Relaxed surfaces of CaNiS2O8 (C2/m)

Miller indices refer to the conventional cell with roughly a = 8.1 Å, b = 5.2 Å, c = 7.1 Å, beta = 91.9°. A slab's termination, or an adsorbate's site, needn't be the most stable one. Unless it was free, the lattice is the bulk crystal's, which may come from another functional.

A (11-2) slab (8 Ca, 8 Ni, 64 O and 16 S atoms), relaxed in r2SCAN+U:
96
Lattice="9.5324 0 0 -1.189 11.0603 0 0 0 26.2633" pbc="T T F"
O 1.373 9.845 7.761
O 6.139 9.845 7.762
O 3.183 8.288 8.252
O 7.949 8.288 8.251
O 1.968 2.977 8.525
O 6.734 2.976 8.526
O 2.827 5.232 8.459
O 7.593 5.231 8.46
S 1.896 8.847 8.712
S 6.662 8.847 8.712
Ni -0.628 6.64 8.933
Ni 4.138 6.64 8.934
O 0.997 7.723 8.985
O 5.764 7.723 8.985
Ca 2.529 0.779 9.109
Ca 7.296 0.779 9.109
S 2.047 4.259 9.251
S 6.813 4.259 9.252
O 0.669 4.818 9.479
O 5.435 4.817 9.479
O 2.123 9.651 9.969
O 6.89 9.651 9.968
O -0.123 1.207 10.089
O 4.643 1.208 10.089
O 2.632 4.007 10.591
O 7.398 4.008 10.592
O 3.661 6.636 10.879
O 8.427 6.637 10.878
O 1.797 0.518 11.316
O 6.563 0.517 11.316
S 0.36 0.923 11.463
S 5.126 0.923 11.463
O -0.094 8.739 11.491
O 4.673 8.739 11.491
Ca -0.124 4.536 11.704
Ca 4.642 4.535 11.704
Ni 1.563 9.794 11.907
Ni 6.329 9.794 11.907
S 3.88 7.627 11.978
S 8.646 7.627 11.978
O 3.213 10.934 12.152
O 7.979 10.934 12.152
O 0.3 2.177 12.271
O 5.067 2.177 12.271
O 2.551 8.095 12.467
O 7.318 8.094 12.467
O -0.249 6.875 13.07
O 4.516 6.876 13.071
O 1.67 5.093 13.192
O 6.436 5.094 13.194
O 3.635 3.875 13.797
O 8.401 3.875 13.796
O 1.12 9.792 13.992
O 5.887 9.792 13.992
O 2.974 1.035 14.111
O 7.74 1.035 14.111
S 2.307 4.342 14.285
S 7.073 4.342 14.286
Ni -0.143 2.175 14.357
Ni 4.624 2.175 14.356
Ca 1.545 7.434 14.559
Ca 6.311 7.433 14.56
O 1.514 3.23 14.772
O 6.28 3.23 14.772
S 1.061 11.046 14.801
S 5.827 11.046 14.801
O 0.813 0.391 14.948
O 5.579 0.391 14.947
O 2.526 5.333 15.385
O 7.292 5.332 15.385
O 3.555 7.962 15.672
O 8.321 7.961 15.671
O 1.543 10.762 16.174
O 6.309 10.762 16.174
O 4.064 2.318 16.295
O 8.829 2.319 16.295
O 0.752 7.152 16.784
O 5.518 7.152 16.785
S -0.626 7.71 17.012
S 4.14 7.71 17.012
Ca 0.08 0.13 17.154
Ca 4.846 0.13 17.154
O 0.423 4.246 17.279
O 5.189 4.246 17.279
Ni 2.048 5.329 17.33
Ni 6.814 5.329 17.33
S 4.291 3.122 17.551
S 9.057 3.122 17.552
O -0.548 8.993 17.737
O 4.219 8.992 17.738
O 3.36 6.737 17.804
O 8.126 6.738 17.804
O 3.004 3.681 18.011
O 7.77 3.681 18.012
O 0.048 2.124 18.502
O 4.814 2.124 18.502

A (201) slab (8 Ca, 8 Ni, 64 O and 16 S atoms), relaxed in r2SCAN+U:
96
Lattice="8.6021 0 0 3.1636 9.9422 0 0 0 28.6259" pbc="T T F"
O 4.266 4.119 7.603
O 6.618 8.598 7.743
O 8.255 1.434 8.588
O 9.26 4.086 8.581
O 10.098 6.366 8.623
O 11.016 8.938 8.561
O 1.983 0.312 8.745
Ca 8.685 8.242 8.714
S 4.273 4.001 9.025
S 5.929 9.045 8.963
Ni 1.404 2.28 9.104
Ni 3.239 7.164 9.228
S 7.662 0.307 9.305
O 6.181 0.472 9.313
S 9.24 5.336 9.34
O 7.89 5.976 9.318
O 3.276 2.955 9.51
O 5.09 7.907 9.487
O 5.544 3.589 9.672
O 3.975 5.341 9.693
O 6.975 9.292 9.995
O 8.194 0.16 10.656
O 9.726 5.144 10.698
Ca 4.697 1.474 10.84
Ca 6.034 5.861 10.803
O 1 2.393 11.042
O 2.585 7.434 11.076
O 8.055 7.109 12.043
O 6.611 2.083 12.084
O 7.361 4.388 12.065
O 8.869 9.404 12.061
O 2.974 1.835 12.392
S 1.563 2.249 12.374
O 4.547 6.744 12.381
S 3.16 7.216 12.404
Ni 7.552 0.308 12.574
Ni 9.094 5.367 12.61
O 5.119 3.858 12.669
S 6.516 3.393 12.794
S 8.032 8.403 12.807
O 6.655 8.888 12.859
O 0.779 1.217 13.128
O 1.472 3.549 13.106
O 2.342 6.204 13.136
O 3.121 8.51 13.155
O 8.619 8.198 14.13
O 6.976 3.251 14.159
Ca 3.429 4.336 14.256
Ca 5.024 9.398 14.37
O 6.915 0.54 14.466
O 8.436 5.536 14.496
O 3.817 0.242 15.52
O 4.51 2.574 15.497
O 5.331 5.224 15.471
O 6.11 7.53 15.49
S 7.375 0.398 15.832
O 1.798 4.846 15.767
S 9.022 5.33 15.819
Ni 7.96 8.366 16.016
O 3.333 9.876 15.957
Ni 6.339 3.484 16.052
O 2.315 1.956 16.234
S 5.292 6.517 16.222
O 3.905 6.989 16.245
S 3.725 1.543 16.252
O 7.28 1.708 16.542
O 8.185 4.329 16.565
O 8.999 6.625 16.583
O 9.694 9.346 16.561
O 5.867 6.3 17.55
O 4.289 1.399 17.584
Ca 9.193 2.318 17.786
Ca 11.02 7.872 17.823
O 7.329 8.59 17.928
O 5.697 3.631 17.97
O 1.477 4.441 18.631
O 4.477 8.393 18.933
O 8.346 0.203 18.953
O 2.012 0.837 19.116
O 3.362 5.826 19.138
O 7.71 3.32 19.312
S 6.229 3.485 19.321
O 9.164 7.758 19.308
S 7.815 8.398 19.286
Ni 5.213 6.57 19.397
Ni 3.884 1.511 19.522
S 4.179 9.733 19.601
S 2.524 4.689 19.663
O 3.306 3.479 19.881
Ca 8.369 5.492 19.912
O 5.636 2.358 20.038
O 6.957 7.368 20.003
O 7.795 9.648 20.045
O 6.039 4.795 20.064
O 1.834 5.135 20.883
O 4.186 9.615 21.023

A (10-1) slab (8 Ca, 8 Ni, 64 O and 16 S atoms), relaxed in r2SCAN+U with the first 28 atoms held:
96
Lattice="10.4333 0 0 0 10.3881 0 0 0 25.7852" pbc="T T F"
Ca 2.608 2.951 11.551
Ca 7.825 2.951 11.551
Ni 0 8.145 11.551
Ni 5.217 8.145 11.551
O 0 1.265 12.234
O 5.217 1.265 12.234
S 0 4.99 12.294
S 5.217 4.99 12.294
O 0 6.417 12.566
O 5.217 6.417 12.566
O 1.217 4.367 12.907
O 4 4.367 12.907
O 6.434 4.367 12.907
O 9.216 4.367 12.907
O 1.391 8.972 12.878
O 3.825 8.972 12.878
O 6.608 8.972 12.878
O 9.042 8.972 12.878
O 2.608 6.922 13.22
O 7.825 6.922 13.22
S 2.608 8.35 13.491
S 7.825 8.35 13.491
O 2.608 1.686 13.551
O 7.825 1.686 13.551
Ca 0 0 14.235
Ca 5.217 0 14.235
Ni 2.608 5.194 14.235
Ni 7.825 5.194 14.235
O 3.284 4.426 7.195
O 8.5 4.425 7.195
O 2.474 2.241 7.805
O 7.688 2.241 7.804
O 0.978 4.138 7.935
O 6.194 4.139 7.935
S 2.37 3.717 8.077
S 7.585 3.717 8.076
O 2.794 7.087 8.209
O 8.011 7.088 8.209
Ca 4.607 5.548 8.799
Ca 9.824 5.547 8.799
Ni 2.553 0.766 8.992
Ni 7.77 0.767 8.992
O 2.635 9.263 9.265
O 7.852 9.263 9.266
O 2.831 3.991 9.491
O 8.047 3.989 9.49
S 2.584 7.797 9.467
S 7.801 7.797 9.467
O 1.27 7.411 10.048
O 6.487 7.411 10.049
O 3.968 1.493 10.217
O 9.185 1.492 10.217
O 1.178 1.557 10.195
O 6.395 1.556 10.196
O 3.691 7.372 10.381
O 8.908 7.371 10.381
O 0.024 9.867 10.52
O 5.24 9.867 10.52
S 5.201 0.897 10.818
S 10.418 0.897 10.818
O 0.017 4.622 10.874
O 5.233 4.623 10.874
O 2.592 8.717 14.911
O 7.808 8.717 14.911
S 2.624 2.054 14.967
S 7.84 2.054 14.967
O 2.584 3.472 15.265
O 7.801 3.472 15.265
O 4.133 5.968 15.404
O 9.351 5.967 15.404
O 1.43 1.394 15.59
O 6.646 1.395 15.59
O 3.857 1.459 15.568
O 9.073 1.459 15.568
O 1.338 5.928 15.737
O 6.554 5.928 15.737
S 0.024 5.542 16.318
S 5.241 5.542 16.318
O 4.995 9.35 16.295
O 10.211 9.349 16.295
O 5.189 4.076 16.519
O 10.407 4.076 16.521
Ni 0.055 2.185 16.793
Ni 5.272 2.185 16.794
Ca 3.218 7.793 16.986
Ca 8.434 7.791 16.986
O 5.031 6.251 17.576
O 10.248 6.252 17.576
S 0.239 9.622 17.709
S 5.456 9.623 17.709
O 1.63 9.201 17.851
O 6.848 9.2 17.85
O 0.135 0.71 17.981
O 5.354 0.71 17.982
O 4.541 8.914 18.591
O 9.757 8.913 18.59

A (20-1) slab (6 Ca, 6 Ni, 48 O and 12 S atoms), relaxed in r2SCAN+U with the first 26 atoms held:
72
Lattice="8.3256 0 0 -3.2687 9.9081 0 0 0 25.5995" pbc="T T F"
Ni 2.869 0.946 11.036
Ni 1.234 5.9 11.036
O 6.223 2.053 11.584
O 4.588 7.007 11.584
O 1.266 1.883 12.004
O 0.504 4.194 12.004
O -0.368 6.837 12.004
O -1.131 9.148 12.004
O 4.085 1.348 12.578
O 2.451 6.302 12.578
Ca 0 0 12.8
S 5.448 1.797 12.807
S 1.243 3.157 12.793
Ca -1.634 4.954 12.8
S 3.814 6.751 12.807
S -0.391 8.111 12.793
O 2.606 3.606 13.022
O 0.972 8.56 13.022
O 6.188 0.76 13.595
O 5.425 3.071 13.595
O 4.553 5.714 13.595
O 3.791 8.025 13.595
O 0.469 2.901 14.015
O -1.166 7.855 14.015
Ni 3.822 4.008 14.563
Ni 2.188 8.962 14.563
O 2.14 3.664 8.029
O -2.898 9.252 8.135
Ni 0.312 3.5 8.401
O 6.688 3.961 8.364
O 3.926 5.2 8.464
O 2.561 9.2 8.452
O 0.236 8.344 8.575
O -0.271 1.633 8.663
O -1.994 6.386 8.771
S 3.156 4.107 9.046
S 0.467 0.378 9.142
Ca 4.276 7.449 9.233
Ca 5.828 1.671 9.317
S -1.516 5.141 9.315
S 1.414 8.718 9.28
O 1.843 0.801 9.399
O 3.969 2.912 9.375
O 0.005 5.19 9.476
O 1.999 7.566 10.077
O 1.181 9.889 10.23
O 2.509 4.538 10.293
O 4.815 9.831 10.373
O 6.181 4.783 10.58
O -1.125 5.125 15.02
O 0.242 0.078 15.227
O 2.547 5.37 15.307
O 3.876 0.019 15.37
O 3.058 2.342 15.523
O 5.052 4.718 16.124
O 1.086 6.995 16.226
O 3.214 9.107 16.2
S 3.643 1.19 16.32
S 6.573 4.767 16.284
Ca -0.772 8.237 16.282
Ca 0.781 2.459 16.367
S 4.59 9.531 16.458
S 1.901 5.8 16.554
O 7.05 3.522 16.829
O 5.328 8.276 16.937
O 4.82 1.563 17.026
O 2.496 0.707 17.147
O 1.131 4.707 17.136
O -1.631 5.947 17.235
Ni 4.745 6.409 17.198
O 7.954 0.656 17.465
O 2.917 6.244 17.571
